Relaxed structures from a DFT study of Se on P's site at the coherent twin boundary on (111) in BP (F-43m); a rotation twin

They can include metastable forms, forms that only their symmetry keeps from distorting, and reference structures, such as a clean host or a free molecule. Many lattices were held, and may come from another functional. Learned potentials proposed many of the starting structures, and made any amorphous part.

A periodic cell with the fault and a point defect at one site (168 B, 167 P and 1 Se atoms, charge +1), relaxed in r2SCAN:
336
Lattice="9.6139 -5.5506 0 0 11.1011 0 0 0 36.678" pbc="T T T"
P 9.612 -5.55 1.931
P 8.009 -2.775 1.931
P 3.203 0 1.931
P 6.407 0 1.932
P 9.612 -0.001 1.931
P 1.601 2.776 1.931
P 4.806 2.775 1.931
P 8.009 2.775 1.931
P 3.203 5.55 1.932
P 6.407 5.551 1.931
P 1.601 8.325 1.931
P 4.804 8.326 1.931
B 9.612 -3.7 2.584
B 1.601 -0.925 2.584
B 4.805 -0.926 2.586
B 8.01 -0.925 2.586
B 6.408 1.85 2.586
B 9.612 1.849 2.584
B 3.204 1.851 2.584
B 1.601 4.625 2.586
B 4.805 4.625 2.586
B 8.009 4.625 2.584
B 3.203 7.4 2.586
B 6.407 7.401 2.584
P 9.612 -3.699 4.544
P 4.805 -0.926 4.548
P 8.009 -0.926 4.548
P 6.408 1.849 4.548
P 9.612 1.845 4.543
P 3.207 1.851 4.543
P 1.601 4.624 4.548
P 4.805 4.625 4.548
P 8.008 4.623 4.544
P 3.202 7.399 4.548
P 6.403 7.402 4.544
P 1.603 10.174 4.544
B 6.407 -1.851 5.203
B 9.612 -1.851 5.203
B 1.604 0.926 5.191
B 4.806 0.924 5.203
B 8.01 0.924 5.203
B 3.203 3.7 5.203
B 6.407 3.699 5.203
B 9.612 3.696 5.191
B 1.601 6.474 5.203
B 4.805 6.474 5.203
B 8.007 6.476 5.191
B 3.203 9.249 5.203
P 1.618 0.933 7.15
P 9.613 3.679 7.149
P 7.993 6.484 7.15
P 6.405 -1.851 7.164
P 9.613 -1.85 7.164
P 4.808 0.925 7.164
P 8.01 0.92 7.164
P 3.206 3.7 7.164
P 6.406 3.698 7.164
P 1.601 6.471 7.164
P 4.803 6.475 7.164
P 3.205 9.248 7.164
B 9.613 5.549 7.709
B 8.01 -2.773 7.822
B 3.207 -0.003 7.822
B 6.408 -0.002 7.825
B 9.613 -0.001 7.825
B 1.602 2.777 7.822
B 4.806 2.773 7.825
B 8.008 2.771 7.822
B 3.204 5.549 7.825
B 6.405 5.547 7.822
B 1.604 8.322 7.822
B 4.806 8.324 7.825
P 8.003 -2.753 9.809
P 3.228 -0.005 9.808
P 6.409 -0.001 9.811
P 1.611 2.797 9.808
P 4.808 2.774 9.811
P 7.996 2.755 9.808
P 0 5.547 9.811
P 3.204 5.549 9.811
P 6.384 5.545 9.808
P 1.617 8.305 9.808
P 4.805 8.325 9.811
Se 0 11.1 9.809
B 6.399 -1.845 10.479
B 4.817 0.928 10.479
B 8.01 0.911 10.479
B 1.692 0.976 10.51
B 0 3.7 10.48
B 3.214 3.706 10.479
B 6.408 3.698 10.48
B 1.603 6.462 10.479
B 4.795 6.479 10.479
B 7.92 6.527 10.51
B 0 9.145 10.51
B 3.205 9.249 10.48
P 6.408 -1.849 12.439
P 4.81 0.924 12.439
P 8.011 0.921 12.439
P 0.001 3.702 12.439
P 3.207 3.702 12.439
P 6.407 3.697 12.439
P 1.604 6.472 12.439
P 4.804 6.475 12.439
P 3.208 9.248 12.439
P 8.004 -4.622 12.459
P 1.611 0.929 12.459
P 0 9.24 12.459
B 1.607 -0.929 13.092
B 4.807 -0.925 13.093
B 8.011 -0.927 13.093
B 6.411 1.848 13.093
B 0 1.854 13.093
B 3.215 1.854 13.099
B 1.604 4.623 13.093
B 4.807 4.626 13.093
B 8.007 4.621 13.092
B 0 7.388 13.099
B 3.204 7.399 13.093
B 6.4 7.405 13.099
P 6.408 -3.699 15.06
P 1.604 -0.926 15.058
P 4.808 -0.925 15.056
P 8.012 -0.926 15.056
P 0.001 1.85 15.058
P 6.411 1.849 15.056
P 3.208 1.851 15.06
P 1.604 4.624 15.056
P 4.808 4.625 15.056
P 8.012 4.624 15.057
P 0.001 7.397 15.06
P 3.205 7.4 15.056
B 4.806 -2.775 15.709
B 8.012 -2.775 15.708
B 0.001 -0.001 15.707
B 3.206 0 15.708
B 6.41 -0.001 15.708
B 1.604 2.775 15.708
B 4.81 2.776 15.709
B 8.012 2.773 15.708
B 0.001 5.547 15.709
B 3.205 5.55 15.708
B 6.409 5.55 15.708
B 1.603 8.324 15.708
P 4.808 -2.775 17.671
P 8.013 -2.776 17.671
P 0.002 0 17.671
P 3.206 0 17.671
P 6.411 0 17.67
P 1.604 2.775 17.671
P 4.809 2.775 17.671
P 8.013 2.775 17.671
P 0.002 5.55 17.671
P 3.206 5.55 17.67
P 6.411 5.55 17.671
P 1.604 8.326 17.671
B 8.013 -4.626 18.322
B 3.205 -1.85 18.323
B 6.41 -1.85 18.322
B 1.604 0.925 18.322
B 4.808 0.925 18.322
B 8.013 0.925 18.322
B 0.001 3.7 18.323
B 3.206 3.7 18.322
B 6.411 3.7 18.322
B 1.604 6.476 18.322
B 4.808 6.476 18.322
B 0.001 9.251 18.322
P 8.013 -4.625 20.285
P 3.206 -1.849 20.285
P 6.411 -1.849 20.285
P 1.604 0.926 20.285
P 4.808 0.926 20.285
P 8.013 0.926 20.285
P 0.002 3.701 20.285
P 3.206 3.701 20.285
P 6.411 3.701 20.285
P 1.604 6.476 20.285
P 4.808 6.476 20.285
P 0.002 9.252 20.285
B 6.41 -3.699 20.936
B 1.603 -0.924 20.936
B 4.808 -0.924 20.936
B 8.013 -0.924 20.936
B 0.001 1.851 20.937
B 3.206 1.851 20.936
B 6.411 1.851 20.936
B 1.604 4.626 20.936
B 4.808 4.626 20.936
B 8.013 4.627 20.936
B 0.001 7.402 20.936
B 3.206 7.402 20.936
P 6.41 -3.699 22.898
P 1.604 -0.923 22.898
P 4.808 -0.923 22.898
P 8.013 -0.923 22.898
P 0.001 1.852 22.899
P 3.206 1.852 22.898
P 6.411 1.852 22.898
P 1.604 4.627 22.898
P 4.808 4.627 22.898
P 8.013 4.627 22.898
P 0.001 7.402 22.898
P 3.206 7.402 22.898
B 4.808 -2.773 23.55
B 8.013 -2.773 23.55
B 0.001 0.002 23.55
B 3.206 0.002 23.55
B 6.41 0.002 23.55
B 1.603 2.777 23.55
B 4.808 2.777 23.55
B 8.013 2.777 23.55
B 0.001 5.552 23.55
B 3.206 5.552 23.55
B 6.41 5.552 23.55
B 1.603 8.328 23.55
P 4.808 -2.773 25.511
P 8.012 -2.773 25.511
P 0.001 0.003 25.511
P 3.206 0.003 25.511
P 6.41 0.002 25.511
P 1.603 2.778 25.511
P 4.808 2.778 25.511
P 8.013 2.778 25.511
P 0.001 5.553 25.511
P 3.206 5.553 25.511
P 6.41 5.553 25.511
P 1.603 8.328 25.511
B 8.012 -4.623 26.164
B 3.205 -1.848 26.164
B 6.41 -1.848 26.164
B 1.603 0.928 26.165
B 4.808 0.928 26.164
B 8.012 0.928 26.164
B 0.001 3.703 26.165
B 3.206 3.703 26.165
B 6.41 3.703 26.164
B 1.603 6.478 26.164
B 4.808 6.478 26.164
B 0.001 9.254 26.165
P 8.012 -4.623 28.149
P 3.205 -1.847 28.149
P 6.409 -1.847 28.149
P 1.602 0.928 28.149
P 4.807 0.928 28.149
P 8.012 0.928 28.149
P 0 3.703 28.149
P 3.205 3.703 28.149
P 6.409 3.703 28.149
P 1.602 6.478 28.149
P 4.807 6.478 28.149
P 0 9.254 28.15
B 4.807 -2.773 28.807
B 8.012 -2.773 28.807
B 0 0.003 28.807
B 3.205 0.003 28.807
B 6.409 0.003 28.807
B 1.603 2.778 28.807
B 4.807 2.778 28.807
B 8.012 2.778 28.807
B 0 5.553 28.807
B 3.205 5.553 28.807
B 6.409 5.553 28.807
B 1.602 8.329 28.807
P 4.806 -2.773 30.766
P 8.011 -2.773 30.766
P 0 0.002 30.766
P 3.204 0.003 30.766
P 6.409 0.003 30.766
P 1.602 2.778 30.766
P 4.806 2.778 30.766
P 8.011 2.778 30.766
P 0 5.553 30.766
P 3.204 5.553 30.766
P 6.409 5.553 30.766
P 1.602 8.328 30.766
B 6.409 -3.698 31.419
B 1.602 -0.923 31.419
B 4.807 -0.923 31.419
B 8.011 -0.923 31.419
B 0 1.853 31.419
B 3.204 1.853 31.419
B 6.409 1.853 31.419
B 1.602 4.628 31.419
B 4.807 4.628 31.419
B 8.011 4.628 31.419
B 0 7.403 31.419
B 3.204 7.403 31.419
P 6.408 -3.698 33.38
P 9.613 -3.698 33.38
P 1.601 -0.923 33.38
P 4.806 -0.923 33.38
P 8.01 -0.923 33.38
P 3.203 1.852 33.38
P 6.408 1.853 33.38
P 9.613 1.852 33.38
P 1.601 4.628 33.38
P 4.806 4.628 33.38
P 8.01 4.628 33.38
P 3.203 7.403 33.38
B 8.011 -4.623 34.033
B 3.204 -1.848 34.033
B 6.408 -1.848 34.033
B 9.613 -1.848 34.033
B 1.601 0.927 34.033
B 4.806 0.927 34.033
B 8.01 0.927 34.033
B 3.203 3.703 34.033
B 6.408 3.703 34.033
B 9.613 3.703 34.033
B 1.601 6.478 34.033
B 4.806 6.478 34.033
P 8.01 -4.624 35.994
P 3.203 -1.849 35.994
P 6.407 -1.849 35.994
P 9.612 -1.849 35.994
P 1.601 0.926 35.995
P 4.805 0.926 35.994
P 8.01 0.926 35.994
P 3.203 3.702 35.994
P 6.408 3.702 35.994
P 9.612 3.702 35.994
P 1.601 6.477 35.994
P 4.805 6.477 35.994
B 9.612 -5.549 36.648
B 4.805 -2.774 36.648
B 8.01 -2.774 36.648
B 3.203 0.001 36.648
B 6.408 0.001 36.649
B 9.612 0.001 36.648
B 1.601 2.777 36.648
B 4.806 2.777 36.648
B 8.01 2.776 36.648
B 3.203 5.552 36.649
B 6.408 5.552 36.648
B 1.601 8.327 36.648

A periodic cell with the fault and a point defect at one site (168 B, 167 P and 1 Se atoms, charge +1), relaxed in r2SCAN:
336
Lattice="9.6139 -5.5506 0 0 11.1011 0 0 0 36.678" pbc="T T T"
P 4.807 -2.776 1.931
P 8.008 -2.773 1.927
P 3.207 -0.001 1.928
P 6.409 0 1.931
P 1.602 2.778 1.927
P 4.81 2.777 1.927
P 8.011 2.775 1.931
P 9.611 5.549 1.928
P -0.001 5.551 1.931
P 3.205 5.551 1.931
P 6.409 5.551 1.931
P 1.602 8.322 1.927
B 6.409 -3.701 2.587
B 9.611 -3.699 2.574
B 4.808 -0.926 2.586
B 8.011 -0.925 2.587
B 6.409 1.85 2.587
B 3.207 1.852 2.574
B 1.602 4.627 2.587
B 4.807 4.626 2.587
B 8.01 4.625 2.586
B -0.001 7.401 2.587
B 3.205 7.401 2.587
B 1.602 10.173 2.574
P 9.596 -3.691 4.533
P 4.81 -0.927 4.548
P 8.01 -0.924 4.549
P 9.613 1.848 4.549
P 3.221 1.86 4.533
P 6.411 1.85 4.549
P 1.602 4.629 4.548
P 4.808 4.627 4.549
P 8.008 4.623 4.548
P 3.205 7.398 4.549
P 6.407 7.401 4.549
P 1.602 10.156 4.533
B 1.602 0.925 5.096
B 3.209 -1.851 5.205
B 6.411 -1.852 5.208
B 4.81 0.921 5.205
B 8.011 0.925 5.208
B 0.001 3.705 5.205
B 3.203 3.705 5.205
B 6.407 3.699 5.209
B 9.609 3.699 5.205
B 1.602 6.478 5.209
B 4.807 6.475 5.208
B 8.008 6.471 5.205
P 6.41 -1.851 7.17
P 9.597 -1.832 7.167
Se 1.602 0.925 7.167
P 4.83 0.929 7.167
P 8.011 0.925 7.17
P 3.22 3.718 7.167
P 6.408 3.699 7.17
P 9.606 3.677 7.167
P 1.602 6.477 7.17
P 4.806 6.476 7.17
P 7.987 6.48 7.167
P 3.212 9.228 7.167
B 8.011 -2.775 7.836
B 6.419 -0.005 7.834
B 9.612 0.01 7.834
B 4.807 2.775 7.836
B 8.002 2.769 7.834
B 6.399 5.546 7.834
B 3.205 5.561 7.834
B 1.602 8.324 7.836
B 4.815 8.319 7.834
B 3.291 -0.05 7.865
B 1.602 2.876 7.865
B 9.527 5.5 7.864
P 8.01 -2.775 9.821
P 3.218 -0.008 9.838
P 6.413 -0.001 9.82
P 9.613 0.003 9.82
P 1.602 2.791 9.837
P 4.808 2.776 9.821
P 8.009 2.772 9.82
P 6.405 5.549 9.82
P 9.6 5.543 9.837
P 3.205 5.554 9.82
P 1.602 8.324 9.821
P 4.81 8.323 9.82
B 6.409 -1.85 10.48
B 9.607 -1.845 10.483
B 1.602 0.925 10.464
B 4.815 0.927 10.483
B 8.011 0.925 10.481
B 3.21 3.706 10.483
B 6.409 3.7 10.479
B 9.612 3.692 10.483
B 1.602 6.475 10.479
B 4.806 6.476 10.48
B 8.003 6.478 10.483
B 3.206 9.243 10.483
P 8.009 -4.625 12.442
P 6.409 -1.85 12.44
P 9.612 -1.848 12.442
P 1.602 0.925 12.435
P 4.809 0.926 12.442
P 8.011 0.925 12.44
P 3.206 3.703 12.442
P 6.409 3.701 12.44
P 9.613 3.698 12.442
P 1.602 6.476 12.44
P 4.807 6.476 12.44
P 3.205 9.249 12.442
B 6.408 -3.699 13.092
B 9.613 -3.7 13.088
B 1.602 -0.926 13.088
B 4.807 -0.925 13.092
B 8.01 -0.924 13.092
B 3.205 1.851 13.088
B 6.41 1.851 13.092
B 1.602 4.626 13.092
B 4.808 4.626 13.092
B 8.011 4.625 13.092
B 0 7.399 13.092
B 3.204 7.399 13.092
P 6.409 -3.7 15.054
P 1.602 -0.924 15.052
P 4.807 -0.925 15.054
P 8.011 -0.924 15.054
P 0 1.85 15.052
P 3.204 1.85 15.052
P 6.409 1.851 15.054
P 1.602 4.626 15.054
P 4.807 4.626 15.054
P 8.011 4.626 15.054
P 0 7.401 15.054
P 3.204 7.401 15.054
B 4.807 -2.775 15.705
B 8.012 -2.775 15.705
B 0 0.001 15.704
B 3.204 0.001 15.704
B 6.409 0.001 15.705
B 1.602 2.776 15.704
B 4.806 2.776 15.704
B 8.012 2.776 15.706
B 0 5.551 15.706
B 3.205 5.551 15.706
B 6.409 5.551 15.706
B 1.602 8.327 15.704
P 4.807 -2.774 17.668
P 8.012 -2.775 17.667
P 0 0.001 17.667
P 3.205 0.001 17.667
P 6.409 0.001 17.668
P 1.602 2.776 17.667
P 4.807 2.776 17.667
P 8.012 2.776 17.668
P 0 5.551 17.668
P 3.205 5.551 17.668
P 6.409 5.551 17.668
P 1.602 8.327 17.667
B 8.012 -4.625 18.319
B 3.205 -1.849 18.319
B 6.409 -1.849 18.319
B 1.602 0.926 18.319
B 4.807 0.926 18.319
B 8.012 0.926 18.319
B 0 3.701 18.319
B 3.205 3.701 18.319
B 6.409 3.701 18.319
B 1.602 6.477 18.319
B 4.807 6.476 18.319
B 0 9.252 18.319
P 8.012 -4.624 20.281
P 3.205 -1.849 20.281
P 6.41 -1.849 20.281
P 1.603 0.926 20.282
P 4.807 0.926 20.281
P 8.012 0.926 20.282
P 0 3.701 20.282
P 3.205 3.701 20.281
P 6.409 3.701 20.281
P 1.603 6.477 20.281
P 4.807 6.477 20.282
P 0 9.252 20.281
B 6.41 -3.699 20.933
B 1.603 -0.924 20.933
B 4.807 -0.924 20.933
B 8.012 -0.924 20.933
B 0 1.851 20.933
B 3.205 1.851 20.933
B 6.409 1.851 20.934
B 1.603 4.627 20.933
B 4.807 4.627 20.933
B 8.012 4.627 20.933
B 0 7.402 20.933
B 3.205 7.402 20.933
P 6.41 -3.699 22.895
P 1.603 -0.924 22.895
P 4.808 -0.924 22.895
P 8.012 -0.924 22.895
P 0.001 1.852 22.895
P 3.205 1.852 22.895
P 6.41 1.852 22.895
P 1.603 4.627 22.895
P 4.807 4.627 22.895
P 8.012 4.627 22.895
P 0 7.402 22.895
P 3.205 7.402 22.895
B 4.807 -2.774 23.548
B 8.012 -2.774 23.548
B 0.001 0.001 23.548
B 3.205 0.001 23.548
B 6.41 0.001 23.548
B 1.603 2.777 23.548
B 4.807 2.777 23.548
B 8.012 2.777 23.548
B 0 5.552 23.547
B 3.205 5.552 23.548
B 6.41 5.552 23.548
B 1.603 8.327 23.548
P 4.808 -2.774 25.508
P 8.012 -2.774 25.508
P 0.001 0.001 25.508
P 3.205 0.001 25.508
P 6.41 0.001 25.508
P 1.603 2.777 25.508
P 4.808 2.777 25.508
P 8.012 2.777 25.508
P 0.001 5.552 25.508
P 3.205 5.552 25.508
P 6.41 5.552 25.508
P 1.603 8.327 25.508
B 8.012 -4.624 26.162
B 3.205 -1.849 26.162
B 6.41 -1.849 26.162
B 1.603 0.926 26.162
B 4.807 0.927 26.162
B 8.012 0.926 26.162
B 0.001 3.702 26.162
B 3.205 3.702 26.162
B 6.41 3.702 26.162
B 1.603 6.477 26.162
B 4.807 6.477 26.162
B 0.001 9.252 26.162
P 8.012 -4.624 28.147
P 3.205 -1.849 28.147
P 6.41 -1.849 28.147
P 1.603 0.926 28.147
P 4.807 0.926 28.147
P 8.012 0.926 28.147
P 0 3.702 28.147
P 3.205 3.702 28.147
P 6.41 3.702 28.147
P 1.603 6.477 28.147
P 4.807 6.477 28.147
P 0 9.252 28.147
B 4.807 -2.774 28.805
B 8.012 -2.774 28.805
B 0.001 0.001 28.805
B 3.205 0.001 28.805
B 6.41 0.001 28.805
B 1.603 2.776 28.805
B 4.807 2.777 28.805
B 8.012 2.776 28.805
B 0 5.552 28.805
B 3.205 5.552 28.805
B 6.41 5.552 28.805
B 1.603 8.327 28.805
P 4.807 -2.774 30.764
P 8.012 -2.774 30.764
P 0 0.001 30.764
P 3.205 0.001 30.764
P 6.409 0.001 30.764
P 1.603 2.776 30.764
P 4.807 2.776 30.764
P 8.012 2.776 30.764
P 0 5.552 30.763
P 3.205 5.552 30.764
P 6.41 5.552 30.763
P 1.603 8.327 30.764
B 6.409 -3.699 31.417
B 1.603 -0.924 31.417
B 4.807 -0.924 31.417
B 8.012 -0.924 31.417
B 0 1.851 31.417
B 3.205 1.851 31.417
B 6.41 1.851 31.417
B 1.603 4.626 31.417
B 4.807 4.627 31.417
B 8.012 4.627 31.417
B 0 7.402 31.417
B 3.205 7.402 31.417
P 6.409 -3.7 33.378
P 1.602 -0.925 33.378
P 4.807 -0.925 33.377
P 8.011 -0.924 33.378
P 0 1.851 33.378
P 3.205 1.851 33.378
P 6.409 1.851 33.378
P 1.602 4.626 33.377
P 4.807 4.626 33.378
P 8.012 4.626 33.377
P 0 7.401 33.378
P 3.205 7.401 33.378
B 8.011 -4.625 34.032
B 3.205 -1.85 34.032
B 6.409 -1.849 34.031
B 1.602 0.926 34.031
B 4.807 0.926 34.031
B 8.012 0.926 34.032
B 0 3.701 34.031
B 3.205 3.701 34.031
B 6.41 3.701 34.031
B 1.602 6.476 34.032
B 4.807 6.476 34.032
B 0 9.251 34.031
P 8.011 -4.625 35.992
P 3.205 -1.851 35.992
P 6.408 -1.85 35.992
P 1.602 0.925 35.992
P 4.807 0.925 35.992
P 8.011 0.925 35.993
P -0.001 3.701 35.992
P 3.205 3.701 35.992
P 6.41 3.701 35.992
P 1.602 6.475 35.992
P 4.807 6.476 35.993
P 0 9.25 35.992
B 4.807 -2.775 36.648
B 8.011 -2.775 36.645
B -0.001 0 36.645
B 3.205 0 36.645
B 6.409 0 36.648
B 1.602 2.776 36.645
B 4.808 2.776 36.645
B 8.011 2.775 36.648
B 0 5.551 36.648
B 3.205 5.551 36.648
B 6.409 5.551 36.648
B 1.602 8.325 36.645

A periodic cell with the fault and a point defect at one site (168 B, 167 P and 1 Se atoms, charge +1), relaxed in r2SCAN:
336
Lattice="9.6139 -5.5506 0 0 11.1011 0 0 0 36.678" pbc="T T T"
P 4.808 -2.774 1.932
P 8.012 -2.774 1.932
P 0.001 0.001 1.932
P 3.206 0.001 1.932
P 6.41 0.001 1.932
P 1.603 2.776 1.932
P 4.808 2.776 1.932
P 8.012 2.777 1.932
P 0.001 5.552 1.932
P 3.205 5.551 1.932
P 6.41 5.552 1.932
P 1.603 8.327 1.932
B 6.41 -3.699 2.586
B 1.603 -0.924 2.585
B 4.808 -0.924 2.586
B 8.012 -0.924 2.586
B 0.001 1.851 2.585
B 3.206 1.851 2.585
B 6.41 1.851 2.586
B 1.603 4.627 2.586
B 4.808 4.627 2.586
B 8.012 4.627 2.586
B 0.001 7.402 2.586
B 3.205 7.402 2.586
P 6.409 -3.699 4.547
P 1.603 -0.924 4.546
P 4.808 -0.924 4.547
P 8.012 -0.923 4.547
P 0 1.852 4.546
P 3.206 1.852 4.546
P 6.411 1.852 4.547
P 1.603 4.627 4.547
P 4.808 4.627 4.547
P 8.012 4.627 4.547
P 0.001 7.401 4.547
P 3.205 7.401 4.547
B 8.011 -4.624 5.2
B 3.205 -1.849 5.2
B 6.41 -1.849 5.202
B 1.603 0.927 5.198
B 4.808 0.927 5.2
B 8.012 0.926 5.202
B 0 3.702 5.2
B 3.206 3.702 5.2
B 6.41 3.702 5.202
B 1.603 6.477 5.202
B 4.807 6.477 5.202
B 0 9.252 5.2
P 8.009 -4.623 7.159
P 6.409 -1.849 7.162
P 9.612 -1.847 7.159
P 1.603 0.927 7.157
P 4.81 0.928 7.159
P 8.012 0.927 7.163
P 3.208 3.704 7.159
P 6.41 3.702 7.162
P 1.603 6.476 7.162
P 4.807 6.477 7.163
P 0 9.249 7.159
P 3.206 9.249 7.159
B 4.808 -2.774 7.819
B 8.012 -2.774 7.818
B 3.208 0 7.807
B 6.41 0.001 7.819
B 1.603 2.78 7.807
B 4.808 2.777 7.818
B 8.012 2.776 7.819
B 0 5.552 7.819
B 3.205 5.552 7.819
B 6.409 5.552 7.819
B 9.612 5.55 7.807
B 1.603 8.327 7.818
P 4.809 -2.776 9.805
P 8.009 -2.773 9.803
P 3.222 -0.009 9.79
P 6.412 0 9.805
P 1.602 2.795 9.79
P 4.81 2.778 9.804
P 8.011 2.775 9.805
P 9.598 5.542 9.79
P 0 5.553 9.805
P 3.206 5.553 9.805
P 6.407 5.551 9.805
P 1.603 8.323 9.804
B 1.602 0.926 10.363
B 8.009 -4.621 10.467
B 6.408 -1.849 10.469
B 9.609 -1.849 10.467
B 4.81 0.93 10.466
B 8.012 0.926 10.47
B 3.21 3.702 10.467
B 6.411 3.702 10.469
B 1.603 6.474 10.469
B 4.807 6.477 10.47
B 0.002 9.247 10.467
B 3.203 9.247 10.466
P 6.408 -1.849 12.429
P 9.606 -1.826 12.427
Se 1.603 0.925 12.43
P 4.832 0.921 12.426
P 8.012 0.925 12.43
P 3.213 3.724 12.427
P 6.411 3.701 12.429
P 9.598 3.682 12.427
P 1.603 6.474 12.429
P 4.807 6.476 12.43
P 7.987 6.472 12.427
P 3.221 9.232 12.427
B 9.525 -3.649 13.124
B 4.808 -0.926 13.093
B 8.002 -0.919 13.092
B 9.613 1.838 13.092
B 3.294 1.902 13.125
B 6.42 1.855 13.092
B 1.602 4.627 13.093
B 4.817 4.632 13.092
B 8.01 4.625 13.093
B 3.206 7.389 13.092
B 6.398 7.406 13.092
B 1.602 10.073 13.125
P 9.605 -3.696 15.076
P 4.81 -0.927 15.054
P 8.01 -0.923 15.055
P 6.412 1.85 15.055
P 9.612 1.847 15.054
P 3.213 1.855 15.076
P 1.602 4.629 15.055
P 4.808 4.628 15.055
P 8.008 4.623 15.054
P 3.206 7.398 15.055
P 6.406 7.401 15.055
P 1.602 10.166 15.076
B 8.001 -2.77 15.715
B 3.209 -0.004 15.708
B 6.409 0.001 15.709
B 9.612 -0.001 15.709
B 1.602 2.78 15.708
B 4.817 2.781 15.715
B 8.013 2.774 15.709
B 3.205 5.549 15.709
B 9.609 5.547 15.708
B 6.409 5.551 15.709
B 1.602 8.314 15.715
B 4.805 8.325 15.709
P 8.008 -2.774 17.676
P 3.205 -0.001 17.674
P 6.409 0 17.672
P 9.612 -0.001 17.672
P 1.601 2.775 17.674
P 4.809 2.776 17.676
P 8.011 2.774 17.672
P 3.204 5.55 17.672
P 9.613 5.55 17.674
P 6.409 5.55 17.672
P 1.601 8.322 17.676
P 4.806 8.325 17.672
B 9.612 -1.85 18.324
B 6.406 -1.85 18.326
B 1.602 0.924 18.323
B 4.807 0.925 18.324
B 8.01 0.924 18.324
B 3.205 3.7 18.324
B 6.411 3.701 18.326
B 1.602 6.472 18.325
B 4.806 6.475 18.324
B 8.01 6.475 18.324
B -0.001 9.249 18.324
B 3.204 9.249 18.324
P 6.407 -1.85 20.288
P 9.613 -1.851 20.287
P 1.601 0.924 20.287
P 4.806 0.924 20.287
P 8.01 0.924 20.287
P 3.204 3.699 20.287
P 6.409 3.7 20.288
P 9.613 3.699 20.288
P 1.601 6.474 20.288
P 4.806 6.475 20.287
P 8.01 6.475 20.287
P 3.203 9.25 20.287
B 9.613 -3.701 20.938
B 4.805 -0.926 20.939
B 8.01 -0.926 20.938
B 3.203 1.849 20.938
B 6.408 1.849 20.938
B 9.613 1.848 20.938
B 1.601 4.624 20.939
B 4.806 4.625 20.938
B 8.011 4.625 20.939
B 3.204 7.399 20.938
B 6.408 7.4 20.939
B 1.601 10.175 20.938
P 1.602 -0.926 22.901
P 4.806 -0.926 22.901
P 8.011 -0.926 22.901
P 0 1.849 22.9
P 3.204 1.849 22.901
P 6.408 1.849 22.901
P 1.602 4.624 22.901
P 4.806 4.625 22.9
P 8.011 4.625 22.902
P -0.001 7.4 22.901
P 3.204 7.4 22.901
P 6.409 7.4 22.901
B 8.011 -2.776 23.552
B 3.204 -0.001 23.553
B 6.409 -0.001 23.552
B 1.601 2.774 23.553
B 4.806 2.775 23.552
B 8.011 2.774 23.552
B -0.001 5.55 23.552
B 3.204 5.55 23.552
B 6.408 5.55 23.552
B 1.602 8.325 23.552
B 4.806 8.325 23.553
B -0.001 11.1 23.553
P 4.807 -2.776 25.513
P 8.012 -2.776 25.513
P 0 -0.001 25.514
P 3.205 -0.001 25.514
P 6.409 -0.001 25.513
P 1.602 2.775 25.513
P 4.807 2.774 25.513
P 8.012 2.775 25.513
P 3.205 5.55 25.513
P 6.409 5.55 25.513
P 0 5.55 25.513
P 1.602 8.325 25.513
B 8.011 -4.626 26.167
B 3.205 -1.851 26.167
B 6.409 -1.851 26.166
B 1.603 0.924 26.167
B 4.807 0.925 26.167
B 8.011 0.925 26.167
B 0 3.7 26.166
B 3.205 3.7 26.166
B 6.409 3.7 26.166
B 1.602 6.475 26.166
B 4.807 6.475 26.167
B 0 9.25 26.167
P 8.012 -4.626 28.152
P 3.205 -1.851 28.152
P 6.41 -1.851 28.151
P 1.603 0.924 28.151
P 4.808 0.924 28.152
P 8.012 0.924 28.152
P 0.001 3.7 28.151
P 3.205 3.7 28.151
P 6.41 3.7 28.151
P 1.603 6.475 28.151
P 4.807 6.475 28.152
P 0.001 9.25 28.151
B 4.808 -2.776 28.809
B 8.012 -2.776 28.809
B 0.001 0 28.809
B 3.205 0 28.809
B 6.41 -0.001 28.809
B 1.603 2.775 28.809
B 4.808 2.775 28.809
B 8.012 2.775 28.809
B 3.205 5.55 28.809
B 0.001 5.55 28.809
B 6.41 5.55 28.809
B 1.603 8.325 28.809
P 4.808 -2.776 30.768
P 8.012 -2.776 30.767
P 0.001 -0.001 30.768
P 3.205 -0.001 30.768
P 6.41 -0.001 30.768
P 1.603 2.775 30.768
P 4.808 2.775 30.768
P 8.012 2.775 30.768
P 0.001 5.55 30.768
P 3.205 5.55 30.768
P 6.41 5.55 30.768
P 1.603 8.325 30.768
B 6.41 -3.701 31.42
B 1.603 -0.926 31.42
B 4.808 -0.925 31.42
B 8.013 -0.926 31.42
B 0.001 1.85 31.42
B 3.206 1.85 31.42
B 6.41 1.85 31.42
B 1.603 4.625 31.42
B 4.808 4.625 31.42
B 8.013 4.625 31.42
B 0.001 7.4 31.42
B 3.206 7.4 31.42
P 6.41 -3.7 33.381
P 1.603 -0.925 33.382
P 4.808 -0.925 33.381
P 8.012 -0.925 33.382
P 0.001 1.85 33.382
P 3.206 1.85 33.382
P 6.41 1.85 33.382
P 1.603 4.625 33.382
P 4.808 4.625 33.382
P 8.013 4.626 33.381
P 0.001 7.401 33.381
P 3.206 7.401 33.382
B 8.013 -4.625 34.034
B 3.206 -1.85 34.034
B 6.41 -1.85 34.035
B 1.604 0.925 34.035
B 4.808 0.925 34.034
B 8.013 0.925 34.034
B 0.001 3.701 34.035
B 3.206 3.701 34.035
B 6.411 3.701 34.035
B 1.603 6.476 34.035
B 4.808 6.476 34.034
B 0.001 9.251 34.034
P 8.013 -4.625 35.996
P 3.205 -1.85 35.996
P 6.41 -1.85 35.996
P 1.603 0.926 35.996
P 4.808 0.926 35.996
P 8.012 0.926 35.996
P 0.001 3.701 35.996
P 3.206 3.701 35.996
P 6.41 3.701 35.996
P 1.603 6.476 35.996
P 4.808 6.476 35.996
P 0.001 9.251 35.996
B 4.808 -2.775 36.649
B 8.012 -2.774 36.649
B 0.001 0.001 36.649
B 3.206 0 36.649
B 6.41 0.001 36.649
B 1.603 2.776 36.649
B 4.808 2.776 36.649
B 8.013 2.776 36.649
B 0.001 5.551 36.649
B 3.206 5.551 36.649
B 6.411 5.551 36.649
B 1.603 8.326 36.649
